Relaxed point defects in Cs3BiO3 (P213)

Each is one defect in a periodic cell, named by the atoms that it adds and removes. Nearby atoms may have rearranged, and its site needn't be the most stable one. Unless it was free, the lattice is the bulk crystal's, which may come from another functional.

O in place of one Bi atom (Bi7Cs24O25, charge -4, atomic moments summing to 0.8 μB), loosely relaxed in r2SCAN:
56
Lattice="9.2659 9.2659 0 9.2659 0 -9.2659 0 9.2659 -9.2659" pbc="T T T"
Cs 9.587 9.61 -18.21
Bi 16.186 16.287 -16.274
O 9.56 11.489 -16.243
O 15.875 14.233 -16.203
Cs 9.554 9.28 -14.291
O 6.964 7.323 -14.23
Cs 18.299 14.199 -14.134
Cs 14.187 14.28 -13.653
Cs 13.6 8.899 -13.602
Cs 4.576 9.191 -13.61
O 7.276 11.132 -13.61
O 11.542 15.684 -13.486
O 14.236 11.645 -12.189
Bi 16.29 11.543 -11.916
Cs 11.354 11.821 -11.794
O 11.209 9.144 -11.685
O 4.931 11.649 -11.659
O 16.598 13.581 -11.666
Bi 6.989 11.571 -11.545
O 7.49 13.591 -11.474
Bi 11.62 16.194 -11.482
Bi 11.548 6.748 -11.366
Cs 7.303 7.19 -11.41
O 4.426 7.011 -11.276
O 13.645 6.998 -11.14
O 11.56 4.794 -10.194
O 16.332 10.896 -9.959
Cs 13.563 9.595 -9.74
Cs 14.238 13.731 -9.629
Cs 4.312 9.58 -9.461
Cs 4.95 13.794 -9.523
O 7.102 11.059 -9.419
Cs 9.048 4.352 -8.97
Cs 9.665 9.395 -9.025
O 11.716 12.109 -8.861
Cs 9.006 13.568 -8.875
O 8.956 16.291 -7.395
Cs 11.755 6.588 -7.292
O 9.092 6.9 -7.31
O 6.253 5.142 -7.083
O 4.64 8.191 -7.056
Cs 6.774 2.169 -7.025
Cs 2.701 6.348 -6.971
Bi 6.788 7.187 -7.048
O 12.115 9.583 -6.974
Bi 11.763 11.622 -6.841
Cs 6.807 11.219 -6.719
O 9.717 11.598 -6.471
Cs 8.975 4.615 -5.153
O 6.99 7.393 -4.956
Cs 9.673 8.778 -5.026
Cs 5.122 4.912 -4.304
O 2.371 6.046 -4.108
Cs 2.158 2.765 -2.747
O 11.249 8.963 -2.322
Cs 7.227 7.197 -2.189

Cs in place of one O atom (Bi8Cs25O23, charge +1), relaxed in r2SCAN:
56
Lattice="9.2659 9.2659 0 9.2659 0 -9.2659 0 9.2659 -9.2659" pbc="T T T"
Bi 12.193 11.745 -16.256
O 15.84 14.232 -16.319
Bi 16.179 16.277 -16.273
O 11.206 9.923 -15.721
Cs 8.928 11.375 -15.493
Cs 18.188 14.011 -14.169
O 16.145 16.506 -14.21
Cs 9.564 8.443 -13.824
Cs 14.185 14.122 -13.68
Cs 13.617 9.031 -13.621
O 11.667 15.926 -13.582
Cs 13.697 18.255 -13.648
O 14.254 11.478 -11.838
Bi 7.125 11.559 -11.786
Cs 11.414 11.673 -11.749
O 7.449 13.605 -11.653
O 7.34 4.27 -11.561
Bi 16.305 11.485 -11.526
Bi 11.543 16.225 -11.544
Bi 11.631 6.719 -11.412
Cs 7.075 7.098 -11.362
O 11.236 8.758 -11.417
O 13.677 6.845 -11.166
O 4.3 6.98 -11.115
O 7.122 11.098 -9.775
Cs 4.411 9.668 -9.704
Cs 14.105 13.766 -9.668
Cs 13.554 9.457 -9.624
Cs 4.996 13.579 -9.563
O 16.351 11.181 -9.46
Cs 0.36 9.448 -9.189
Cs 9.077 4.429 -9.084
O 11.515 2.574 -9.003
Cs 9.55 9.502 -9.004
Cs 8.989 13.645 -9.016
O 11.67 12.09 -8.93
O 8.959 7.024 -7.358
O 8.969 16.262 -7.301
Cs 5.672 2.232 -7.074
Cs 11.83 6.843 -7.128
Cs 2.478 6.953 -7.077
Bi 6.917 6.903 -7.036
O 6.784 4.825 -6.897
O 12.135 9.805 -6.865
Cs 6.826 11.321 -6.894
Bi 11.541 11.799 -6.878
O 9.523 11.563 -6.626
O 6.91 7.396 -5.017
Cs 9.575 9.073 -4.957
Cs 9.115 5.292 -4.728
Cs 4.997 4.965 -4.335
O 2.302 6.374 -4.196
O 5.077 2.299 -2.837
Cs 2.208 2.565 -2.57
O 11.214 9.002 -2.332
Cs 7.145 7.182 -2.119

Cs in place of one O atom (Bi8Cs25O23, charge +3), loosely relaxed in r2SCAN:
56
Lattice="9.2659 9.2659 0 9.2659 0 -9.2659 0 9.2659 -9.2659" pbc="T T T"
Bi 12.419 11.766 -16.277
O 15.763 14.204 -16.315
Bi 16.137 16.252 -16.316
O 11.65 9.945 -15.969
O 16.206 16.56 -14.27
Cs 18.208 14.092 -14.184
Cs 9.575 8.771 -14.102
Cs 13.712 8.991 -13.588
Cs 14.317 14.132 -13.564
Cs 13.645 18.177 -13.624
O 11.665 15.734 -13.544
O 14.336 11.431 -11.686
Bi 7.017 11.538 -11.744
O 7.36 4.281 -11.603
Bi 11.537 6.854 -11.585
Cs 11.486 11.766 -11.599
O 7.275 13.59 -11.551
O 11.266 18.148 -11.554
Cs 7.145 7.24 -11.515
O 11.179 8.896 -11.545
Bi 11.608 16.098 -11.51
Bi 16.389 11.492 -11.419
O 13.581 6.908 -11.258
O 4.381 6.929 -11.149
Cs 4.474 9.446 -9.692
O 7.028 11.013 -9.743
Cs 13.505 9.438 -9.614
Cs 4.978 13.731 -9.65
Cs 14.247 13.745 -9.56
Cs 9.082 4.85 -9.398
O 7.293 2.037 -9.324
Cs 0.34 9.22 -9.229
Cs 9.523 9.468 -9.007
Cs 8.958 13.604 -9.017
O 11.717 12.162 -8.783
O 11.349 3.007 -8.62
O 8.922 16.242 -7.41
O 8.953 6.97 -7.314
Cs 2.462 6.663 -7.136
Cs 11.803 6.845 -7.073
Cs 5.553 2.067 -6.906
Cs 8.847 2.53 -6.939
Bi 6.928 6.774 -6.945
Cs 6.845 11.318 -6.907
O 6.888 4.687 -6.785
O 12.059 9.748 -6.829
Bi 11.459 11.733 -6.775
O 9.424 11.519 -6.622
O 6.937 7.28 -4.935
Cs 9.532 8.977 -4.909
Cs 9.016 5.165 -4.526
O 2.274 6.58 -4.372
Cs 4.914 4.921 -4.325
O 4.957 2.226 -2.741
Cs 2.17 2.443 -2.526
Cs 7.07 7.19 -2.086

Cs in place of one O atom (Bi8Cs25O23, charge +2, atomic moments summing to 0.6 μB), relaxed in r2SCAN:
56
Lattice="9.2659 9.2659 0 9.2659 0 -9.2659 0 9.2659 -9.2659" pbc="T T T"
Bi 12.302 11.63 -16.256
O 15.789 14.216 -16.302
Bi 16.149 16.26 -16.325
O 11.6 9.7 -16.195
O 16.205 16.593 -14.283
Cs 18.225 14.094 -14.199
Cs 9.608 8.793 -14.141
Cs 13.682 9.015 -13.621
Cs 14.277 14.103 -13.598
Cs 13.636 18.178 -13.589
O 11.648 15.782 -13.537
O 14.346 11.441 -11.755
Bi 7.028 11.552 -11.752
Cs 11.495 11.793 -11.663
O 7.383 4.275 -11.625
Bi 11.524 6.895 -11.56
O 11.206 8.944 -11.572
Cs 7.135 7.216 -11.541
O 7.285 13.602 -11.546
Bi 11.606 16.101 -11.496
O 11.301 18.156 -11.528
Bi 16.39 11.489 -11.426
O 13.565 6.914 -11.217
O 4.38 6.868 -11.149
O 7.065 11.019 -9.754
Cs 4.493 9.447 -9.655
Cs 13.511 9.491 -9.61
Cs 4.943 13.675 -9.582
Cs 14.253 13.71 -9.536
Cs 9.085 4.872 -9.388
O 16.464 11.312 -9.333
Cs 0.34 9.228 -9.216
Cs 9.543 9.496 -9.007
Cs 8.961 13.592 -9.015
O 11.709 12.115 -8.833
O 11.232 3.004 -8.632
O 8.931 16.22 -7.411
O 8.959 6.993 -7.285
Cs 2.486 6.707 -7.148
Cs 11.819 6.813 -7.07
Cs 8.877 2.544 -6.95
Bi 6.929 6.804 -6.929
Cs 6.828 11.332 -6.872
Cs 5.591 2.036 -6.829
O 6.858 4.721 -6.77
O 12.121 9.777 -6.806
Bi 11.496 11.763 -6.8
O 9.471 11.505 -6.64
O 6.933 7.309 -4.917
Cs 9.566 9.003 -4.905
Cs 9.039 5.172 -4.537
Cs 4.903 4.938 -4.29
O 2.267 6.57 -4.339
O 4.969 2.245 -2.748
Cs 2.17 2.46 -2.42
Cs 7.053 7.181 -2.064

Cs in place of one Bi atom (Bi7Cs25O24, charge -2), relaxed in r2SCAN:
56
Lattice="9.2659 9.2659 0 9.2659 0 -9.2659 0 9.2659 -9.2659" pbc="T T T"
Cs 9.762 9.759 -18.046
Bi 16.106 16.256 -16.279
O 15.742 14.207 -16.219
Cs 11.919 11.925 -15.879
O 9.225 11.634 -15.569
Cs 9.659 9.04 -14.327
Cs 18.273 14.172 -14.163
O 16.152 16.602 -14.233
Cs 13.593 8.948 -13.702
Cs 14.223 14.221 -13.576
O 11.583 15.741 -13.595
Cs 13.64 18.272 -13.625
O 14.209 11.579 -12.057
Cs 11.369 11.736 -11.787
Bi 7.101 11.501 -11.675
Bi 16.257 11.519 -11.693
O 7.433 13.553 -11.617
O 16.602 13.567 -11.65
O 11.15 8.911 -11.528
Bi 11.519 16.105 -11.547
Bi 11.499 6.857 -11.439
Cs 7.145 7.142 -11.392
O 13.565 16.145 -11.195
O 13.55 6.91 -11.099
O 16.185 11.152 -9.664
Cs 13.596 9.575 -9.596
O 7.006 11.152 -9.623
Cs 4.836 13.589 -9.582
Cs 4.209 9.652 -9.493
Cs 14.174 13.637 -9.526
O 11.635 2.961 -9.31
Cs 9.513 9.514 -9.019
Cs 8.938 13.598 -8.959
Cs 9.038 4.206 -8.877
O 11.6 11.968 -8.948
O 8.915 6.998 -7.383
O 8.868 16.185 -7.383
Cs 11.739 6.751 -7.172
Cs 2.529 6.632 -7.118
O 6.381 5.084 -6.993
Bi 6.862 7.096 -7.033
O 2.982 9.221 -6.901
O 11.971 9.588 -6.93
Bi 11.63 11.636 -6.896
Cs 6.742 11.361 -6.8
Cs 6.632 2.15 -6.746
O 9.58 11.596 -6.567
O 6.919 7.43 -4.982
Cs 8.953 4.833 -4.942
Cs 9.576 8.939 -4.936
Cs 4.952 4.951 -4.32
O 2.274 6.382 -4.186
O 5.089 2.276 -2.891
Cs 2.162 2.529 -2.637
O 11.158 8.87 -2.353
Cs 7.139 7.137 -2.129

Cs in place of one Bi atom (Bi7Cs25O24, charge -1, atomic moments summing to 0.8 μB), relaxed in r2SCAN:
56
Lattice="9.2659 9.2659 0 9.2659 0 -9.2659 0 9.2659 -9.2659" pbc="T T T"
Cs 9.689 9.69 -18.121
Bi 16.121 16.266 -16.283
O 15.744 14.221 -16.237
Cs 11.887 11.892 -15.911
O 9.271 11.618 -15.621
Cs 9.613 8.979 -14.269
O 6.905 7.342 -14.236
Cs 18.265 14.161 -14.155
Cs 13.622 8.95 -13.656
Cs 14.225 14.221 -13.577
O 11.567 15.739 -13.583
Cs 13.648 18.263 -13.635
O 14.222 11.563 -12.058
Cs 11.381 11.742 -11.766
Bi 7.086 11.508 -11.674
Bi 16.267 11.515 -11.68
O 7.342 4.298 -11.631
O 7.415 13.56 -11.616
Bi 11.502 6.859 -11.456
O 11.151 8.909 -11.547
Bi 11.516 16.117 -11.539
Cs 7.146 7.143 -11.39
O 4.297 6.895 -11.191
O 13.553 6.912 -11.116
Cs 4.266 9.608 -9.55
Cs 13.599 9.569 -9.586
O 6.989 11.155 -9.626
O 16.198 11.154 -9.645
Cs 4.877 13.613 -9.578
Cs 14.163 13.645 -9.536
O 11.615 2.903 -9.259
Cs 9.517 9.518 -9.016
Cs 8.95 13.602 -8.965
Cs 8.982 4.257 -8.913
O 11.606 11.982 -8.938
O 8.911 6.984 -7.381
O 8.89 16.201 -7.379
Cs 11.743 6.768 -7.159
Cs 2.518 6.631 -7.113
O 6.401 5.063 -6.996
Bi 6.862 7.082 -7.029
O 2.929 9.268 -6.918
O 11.986 9.596 -6.925
Bi 11.637 11.641 -6.89
Cs 6.636 2.162 -6.759
Cs 6.763 11.376 -6.795
O 9.59 11.602 -6.555
O 6.921 7.412 -4.977
Cs 8.955 4.874 -4.92
Cs 9.571 8.95 -4.935
Cs 4.946 4.947 -4.323
O 2.273 6.406 -4.21
O 5.067 2.275 -2.869
Cs 2.166 2.512 -2.632
O 11.16 8.887 -2.34
Cs 7.143 7.144 -2.121

Bi in place of one O atom (Bi9Cs24O23, charge +1), relaxed in r2SCAN:
56
Lattice="9.2659 9.2659 0 9.2659 0 -9.2659 0 9.2659 -9.2659" pbc="T T T"
Cs 9.494 9.51 -18.326
Bi 12.354 11.855 -16.506
O 15.774 14.117 -16.285
Bi 16.105 16.166 -16.258
O 11.366 9.99 -15.956
Bi 9.964 11.517 -15.043
O 16.061 16.416 -14.199
Cs 18.174 13.986 -14.116
Cs 9.403 8.413 -13.85
Cs 13.669 18.198 -13.683
Cs 13.493 9.052 -13.591
Cs 14.102 14.112 -13.584
O 11.522 15.906 -13.558
O 14.235 11.461 -11.953
Bi 7.15 11.562 -11.798
O 7.404 13.626 -11.662
Bi 16.277 11.472 -11.614
O 16.572 13.524 -11.57
Cs 11.435 11.718 -11.532
Bi 11.468 16.203 -11.51
Bi 11.61 6.737 -11.413
O 11.167 8.757 -11.411
Cs 7.037 7.031 -11.315
O 13.661 6.927 -11.219
O 4.24 6.925 -11.132
Cs 4.447 9.6 -9.825
O 7.11 11.127 -9.767
Cs 5.109 13.693 -9.704
O 16.254 11.12 -9.568
Cs 14.116 13.69 -9.562
Cs 13.605 9.497 -9.517
O 11.719 2.78 -9.159
Cs 8.941 4.374 -9.023
Cs 9.566 9.515 -8.993
Cs 9.022 13.597 -8.98
O 11.712 12.108 -8.778
O 8.848 7.056 -7.41
O 8.901 16.179 -7.278
Cs 2.416 6.763 -7.06
Cs 11.718 6.806 -7.121
Bi 6.803 7.097 -7.077
O 6.491 5.046 -7.024
Cs 6.28 2.217 -6.872
O 12.061 9.637 -6.878
Cs 6.914 11.298 -6.875
Bi 11.681 11.675 -6.765
O 9.633 11.603 -6.493
O 6.834 7.495 -5.035
Cs 9.555 9.053 -4.921
Cs 8.888 5.305 -4.797
Cs 4.962 4.982 -4.366
O 2.256 6.386 -4.201
O 5.1 2.25 -2.882
Cs 2.225 2.536 -2.683
O 11.172 8.991 -2.254
Cs 7.129 7.27 -2.146

Bi in place of one O atom (Bi9Cs24O23, charge +3), loosely relaxed in r2SCAN:
56
Lattice="9.2659 9.2659 0 9.2659 0 -9.2659 0 9.2659 -9.2659" pbc="T T T"
Cs 9.515 9.437 -18.35
O 11.743 12.02 -18.207
Bi 12.334 11.925 -16.292
O 15.707 14.087 -16.318
Bi 16.085 16.132 -16.285
O 11.19 10.142 -15.728
Bi 9.688 11.596 -15.194
O 16.074 16.397 -14.229
Cs 18.143 13.947 -14.13
Cs 9.406 8.388 -13.937
Cs 13.678 18.184 -13.691
Cs 13.531 8.992 -13.604
Cs 14.144 14.159 -13.543
O 11.576 15.948 -13.535
O 14.227 11.457 -11.918
Bi 7.177 11.656 -11.878
Bi 16.273 11.464 -11.609
Cs 11.421 11.691 -11.646
O 7.36 13.695 -11.647
O 7.328 4.242 -11.537
Bi 11.561 6.74 -11.465
O 11.153 8.77 -11.515
Bi 11.52 16.232 -11.487
O 13.612 6.897 -11.252
Cs 7.081 7.063 -11.337
O 4.289 6.955 -11.105
O 7.209 11.073 -9.904
Cs 4.5 9.599 -9.803
Cs 5.066 13.711 -9.714
Cs 13.581 9.476 -9.577
O 16.327 11.05 -9.576
Cs 14.145 13.697 -9.582
Cs 8.94 4.391 -9.055
Cs 9.595 9.458 -9.046
Cs 9.019 13.622 -9.042
O 11.703 12.09 -8.919
O 8.898 7.054 -7.381
O 8.878 16.141 -7.32
Cs 2.389 6.613 -7.087
Cs 11.748 6.83 -7.113
Bi 6.853 7.008 -7.079
O 6.664 4.932 -6.966
Cs 6.933 11.277 -6.961
Cs 6.118 2.154 -6.9
O 12.097 9.684 -6.902
Bi 11.655 11.7 -6.889
O 9.622 11.614 -6.59
O 6.832 7.494 -5.055
Cs 9.58 9.1 -4.931
Cs 8.935 5.449 -4.681
Cs 4.953 5.003 -4.398
O 2.213 6.346 -4.243
O 5.153 2.232 -2.97
Cs 2.246 2.542 -2.618
O 11.223 9.024 -2.202
Cs 7.077 7.339 -2.123

Bi in place of one O atom (Bi9Cs24O23, charge -1), loosely relaxed in r2SCAN:
56
Lattice="9.2659 9.2659 0 9.2659 0 -9.2659 0 9.2659 -9.2659" pbc="T T T"
Cs 9.634 9.486 -18.258
Bi 12.195 11.438 -16.412
O 15.825 14.143 -16.279
Bi 16.143 16.188 -16.299
Bi 9.714 11.831 -15.055
O 16.102 16.462 -14.244
Cs 18.213 14.009 -14.146
Cs 9.525 8.466 -14.028
Cs 13.426 9.024 -13.651
Cs 14.083 14.071 -13.7
Cs 13.717 18.249 -13.713
O 11.625 15.968 -13.605
O 14.242 11.459 -12
Bi 7.151 11.66 -11.746
Cs 11.391 11.683 -11.651
Bi 16.28 11.456 -11.639
O 16.588 13.507 -11.638
Bi 11.544 16.22 -11.56
O 7.314 13.731 -11.531
Bi 11.518 6.714 -11.368
Cs 7.105 7.035 -11.413
O 11.096 8.74 -11.399
O 4.319 6.904 -11.21
O 13.554 6.875 -11.039
Cs 4.514 9.548 -9.805
O 7.106 11.193 -9.709
Cs 14.109 13.674 -9.656
O 16.209 11.132 -9.595
Cs 13.539 9.538 -9.523
Cs 4.954 13.58 -9.541
O 11.7 2.6 -9.152
Cs 8.933 4.37 -8.997
Cs 9.525 9.53 -8.99
Cs 9.015 13.603 -8.986
O 11.692 12.062 -8.829
O 8.807 7.08 -7.362
O 3.055 9.324 -7.265
O 8.93 16.143 -7.338
O 6.223 5.223 -7.093
Cs 2.576 6.614 -7.129
Cs 11.641 6.665 -7.121
Bi 6.748 7.234 -7.094
Cs 6.287 2.338 -6.872
O 12.014 9.623 -6.891
Cs 6.813 11.302 -6.849
Bi 11.679 11.671 -6.803
O 9.629 11.629 -6.514
O 6.722 7.639 -5.043
Cs 9.577 9.125 -4.938
Cs 8.833 5.606 -4.557
Cs 4.981 5.036 -4.31
O 2.284 6.319 -4.143
O 5.115 2.321 -2.923
Cs 2.252 2.538 -2.599
O 11.221 8.995 -2.333
Cs 6.977 7.34 -1.987

Bi in place of one O atom (Bi9Cs24O23, charge -3), loosely relaxed in r2SCAN:
56
Lattice="9.2659 9.2659 0 9.2659 0 -9.2659 0 9.2659 -9.2659" pbc="T T T"
Cs 9.389 9.343 -18.277
Bi 12.078 11.976 -17.176
O 18.176 16.203 -16.486
O 15.913 14.145 -16.166
Bi 16.123 16.195 -16.216
Bi 9.99 11.496 -15.203
O 15.994 16.495 -14.171
Cs 18.174 13.94 -14.101
Cs 9.411 8.39 -13.789
Cs 13.935 13.993 -13.765
Cs 13.371 9.055 -13.733
O 11.532 15.938 -13.559
Cs 13.583 18.235 -13.645
O 11.435 6.262 -13.311
O 14.181 11.505 -11.938
Bi 7.15 11.63 -11.787
Bi 16.218 11.435 -11.615
Cs 11.326 11.655 -11.619
O 16.566 13.473 -11.601
O 7.419 13.693 -11.621
Bi 11.443 16.155 -11.518
O 11.188 18.211 -11.474
Cs 7.003 6.944 -11.369
Bi 11.533 6.731 -11.263
O 11.053 8.777 -11.315
O 13.488 16.034 -11.213
O 13.597 7.002 -11.129
Cs 4.597 9.322 -9.714
O 7.102 11.202 -9.75
O 16.169 11.051 -9.577
Cs 14.087 13.674 -9.571
Cs 5.22 13.876 -9.588
Cs 13.517 9.534 -9.506
O 11.6 4.358 -9.281
Cs 8.773 4.547 -8.859
Cs 9.469 9.445 -8.893
Cs 8.981 13.566 -8.924
O 11.666 12.175 -8.758
O 8.965 7.085 -7.26
Cs 11.723 6.584 -7.218
Bi 6.621 7.274 -7.072
O 4.564 8.206 -7.111
O 6.116 5.2 -6.983
Cs 2.558 6.426 -7.026
O 12.08 9.695 -6.878
Cs 6.596 11.23 -6.882
Cs 6.309 2.346 -6.784
Bi 11.628 11.707 -6.743
O 9.567 11.59 -6.516
O 6.778 7.619 -4.982
Cs 9.549 9.008 -5.008
Cs 8.859 5.415 -4.827
Cs 4.933 5.099 -4.298
O 5.115 2.342 -2.962
Cs 2.267 2.609 -2.37
Cs 7.06 7.366 -2.229

Bi in place of one O atom (Bi9Cs24O23, charge +2, atomic moments summing to 0.7 μB), loosely relaxed in r2SCAN:
56
Lattice="9.2659 9.2659 0 9.2659 0 -9.2659 0 9.2659 -9.2659" pbc="T T T"
Cs 9.498 9.471 -18.343
Bi 12.422 11.882 -16.436
O 15.74 14.104 -16.292
Bi 16.095 16.153 -16.257
O 11.296 10.098 -15.819
Bi 9.853 11.567 -15.161
O 16.069 16.406 -14.199
Cs 18.162 13.961 -14.113
Cs 9.39 8.392 -13.88
Cs 13.66 18.188 -13.699
Cs 13.56 9.005 -13.556
O 11.526 15.905 -13.551
Cs 14.133 14.138 -13.548
O 14.231 11.461 -11.919
Bi 7.164 11.6 -11.82
O 7.377 13.66 -11.65
Bi 16.275 11.472 -11.588
Cs 11.434 11.691 -11.554
O 7.314 4.256 -11.536
O 11.161 8.781 -11.461
Bi 11.486 16.205 -11.503
Bi 11.589 6.756 -11.424
Cs 7.058 7.046 -11.316
O 13.642 6.926 -11.229
O 4.26 6.941 -11.137
Cs 4.482 9.596 -9.842
O 7.133 11.123 -9.805
Cs 5.107 13.714 -9.72
Cs 14.098 13.688 -9.571
Cs 13.593 9.495 -9.538
O 16.295 11.105 -9.54
O 11.711 2.765 -9.037
Cs 8.915 4.377 -9.024
Cs 9.567 9.492 -9.019
Cs 9.022 13.604 -9
O 11.687 12.083 -8.852
O 8.855 7.042 -7.409
O 8.89 16.176 -7.289
Cs 11.722 6.827 -7.124
Bi 6.814 7.054 -7.07
O 6.552 4.992 -7.003
Cs 2.4 6.664 -7.046
Cs 6.225 2.194 -6.86
O 12.067 9.65 -6.901
Cs 6.95 11.291 -6.914
Bi 11.677 11.684 -6.827
O 9.639 11.618 -6.521
O 6.846 7.479 -5.032
Cs 9.572 9.082 -4.935
Cs 8.876 5.388 -4.732
Cs 4.957 4.983 -4.366
O 2.236 6.387 -4.208
O 5.121 2.235 -2.909
Cs 2.249 2.526 -2.668
O 11.174 8.994 -2.229
Cs 7.112 7.291 -2.119

Bi in place of one O atom (Bi9Cs24O23, charge -2, atomic moments summing to 0.6 μB), loosely relaxed in r2SCAN:
56
Lattice="9.2659 9.2659 0 9.2659 0 -9.2659 0 9.2659 -9.2659" pbc="T T T"
Cs 9.368 9.336 -18.314
Bi 12.155 11.992 -16.969
O 18.134 16.235 -16.546
O 15.871 14.135 -16.189
Bi 16.083 16.187 -16.234
Bi 10.032 11.49 -15.205
O 16.003 16.487 -14.185
Cs 18.147 13.937 -14.113
Cs 9.409 8.358 -13.832
Cs 13.398 9.051 -13.727
Cs 13.987 14.05 -13.692
Cs 13.592 18.234 -13.642
O 11.505 15.941 -13.549
O 11.408 6.25 -13.301
O 14.177 11.521 -11.911
Bi 7.133 11.615 -11.789
Bi 16.217 11.455 -11.602
Cs 11.319 11.674 -11.627
O 16.561 13.496 -11.585
O 7.421 13.675 -11.641
Bi 11.448 16.166 -11.509
Cs 7.023 6.982 -11.371
O 11.049 8.779 -11.361
O 11.169 18.225 -11.434
Bi 11.535 6.746 -11.271
O 13.498 16.072 -11.24
O 13.597 6.999 -11.139
O 7.083 11.199 -9.752
Cs 4.602 9.324 -9.706
O 16.199 11.071 -9.561
Cs 14.085 13.711 -9.566
Cs 5.21 13.841 -9.618
Cs 13.534 9.544 -9.501
O 11.61 4.129 -9.204
Cs 8.781 4.56 -8.876
Cs 9.481 9.461 -8.907
Cs 8.976 13.574 -8.925
O 11.671 12.16 -8.776
O 8.955 7.09 -7.269
Cs 11.686 6.639 -7.202
Bi 6.613 7.269 -7.071
O 4.549 8.199 -7.113
O 6.166 5.185 -6.985
Cs 2.555 6.419 -7.041
O 12.08 9.69 -6.874
Cs 6.664 11.215 -6.866
Cs 6.278 2.355 -6.789
Bi 11.625 11.703 -6.758
O 9.568 11.584 -6.521
O 6.79 7.614 -4.99
Cs 9.548 9 -4.984
Cs 8.842 5.421 -4.85
Cs 4.911 5.104 -4.335
O 5.096 2.343 -2.944
Cs 2.273 2.6 -2.424
Cs 7.066 7.364 -2.245

Bi in place of one O atom (Bi9Cs24O23, charge -4, atomic moments summing to 0.4 μB), loosely relaxed in r2SCAN:
56
Lattice="9.2659 9.2659 0 9.2659 0 -9.2659 0 9.2659 -9.2659" pbc="T T T"
Cs 9.321 9.294 -18.213
Bi 12.06 12.027 -17.24
O 18.268 16.163 -16.402
Bi 16.18 16.294 -16.213
O 15.896 14.192 -16.128
Bi 9.994 11.453 -15.248
Cs 18.114 13.955 -14.098
O 16.022 16.293 -14.06
Cs 9.363 8.373 -13.767
Cs 13.335 9.048 -13.751
Cs 13.972 14.022 -13.767
Cs 13.661 18.177 -13.667
O 11.513 15.935 -13.55
O 11.427 6.206 -13.296
O 14.175 11.483 -11.948
Bi 7.165 11.586 -11.788
O 7.443 13.647 -11.659
Bi 16.215 11.429 -11.625
Cs 11.334 11.66 -11.606
O 16.539 13.469 -11.569
Bi 11.427 16.171 -11.513
Bi 11.541 6.714 -11.252
Cs 7 6.946 -11.341
O 11.081 8.782 -11.311
O 13.601 6.988 -11.194
O 13.47 16.057 -11.206
Cs 4.562 9.353 -9.706
O 7.069 11.199 -9.736
O 16.155 11.055 -9.589
Cs 14.087 13.687 -9.576
Cs 13.571 9.468 -9.478
Cs 5.267 13.892 -9.542
O 11.605 4.444 -9.339
Cs 8.76 4.539 -8.861
Cs 9.467 9.466 -8.903
Cs 8.929 13.633 -8.886
O 11.667 12.201 -8.739
O 8.98 7.089 -7.274
Cs 11.749 6.633 -7.209
Bi 6.624 7.312 -7.098
O 4.53 8.161 -7.128
O 6.172 5.235 -7.014
Cs 2.546 6.373 -7.012
O 12.073 9.709 -6.867
Cs 6.58 11.297 -6.871
Cs 6.269 2.34 -6.786
Bi 11.603 11.716 -6.728
O 9.546 11.569 -6.526
O 6.789 7.662 -5.017
Cs 9.548 9.005 -4.99
Cs 8.859 5.412 -4.863
Cs 4.944 5.099 -4.324
O 5.142 2.305 -3.021
Cs 2.304 2.634 -2.401
Cs 7.057 7.373 -2.258
O 11.167 8.962 -2.211

Bi in place of one Cs atom (Bi9Cs23O24, charge +4), loosely relaxed in r2SCAN:
56
Lattice="9.2659 9.2659 0 9.2659 0 -9.2659 0 9.2659 -9.2659" pbc="T T T"
Cs 9.498 9.494 -18.31
Bi 11.559 11.556 -16.25
O 17.784 15.917 -16.243
O 9.495 11.521 -15.984
Bi 15.806 16.024 -15.903
O 15.244 14.09 -15.147
Cs 9.531 8.991 -14.178
O 15.74 16.411 -13.807
Cs 13.57 8.968 -13.739
O 12.651 15.244 -13.711
Bi 14.637 14.637 -13.162
O 14.092 12.649 -12.56
Bi 16.028 11.895 -11.997
O 16.407 13.994 -12.049
O 11.554 17.791 -11.887
Cs 11.285 11.788 -11.795
Bi 11.889 15.813 -11.782
O 11.185 8.973 -11.562
Bi 7.003 11.515 -11.611
O 7.45 13.535 -11.614
Bi 11.504 6.92 -11.532
O 13.985 15.74 -11.388
O 13.521 6.917 -11.076
Cs 7.5 7.503 -11.033
O 15.914 11.547 -10.021
Cs 4.357 9.531 -9.553
Cs 13.513 9.564 -9.573
O 6.969 11.196 -9.558
Cs 4.787 13.572 -9.567
Cs 4.811 4.43 -9.231
O 11.517 2.546 -9.049
Cs 8.984 4.356 -8.998
Cs 8.961 13.522 -8.97
Cs 9.614 9.622 -8.915
O 11.6 12.047 -8.92
O 8.974 6.972 -7.343
Cs 11.785 6.747 -7.244
Cs 2.377 6.718 -7.102
Bi 6.922 6.999 -7.018
O 2.552 9.49 -7.014
Cs 6.725 2.171 -6.904
O 6.638 4.943 -6.912
O 12.043 9.624 -6.93
Bi 11.661 11.667 -6.877
Cs 6.735 11.288 -6.744
O 9.62 11.611 -6.487
Cs 8.964 4.79 -4.968
O 6.917 7.454 -5.001
Cs 9.561 8.963 -5.02
Cs 0.031 4.809 -4.829
Cs 4.432 0.033 -4.462
Cs 4.928 4.929 -4.338
O 2.35 6.643 -4.324
Cs 2.167 2.374 -2.555
O 4.945 2.351 -2.631
Cs 7.073 7.081 -2.19
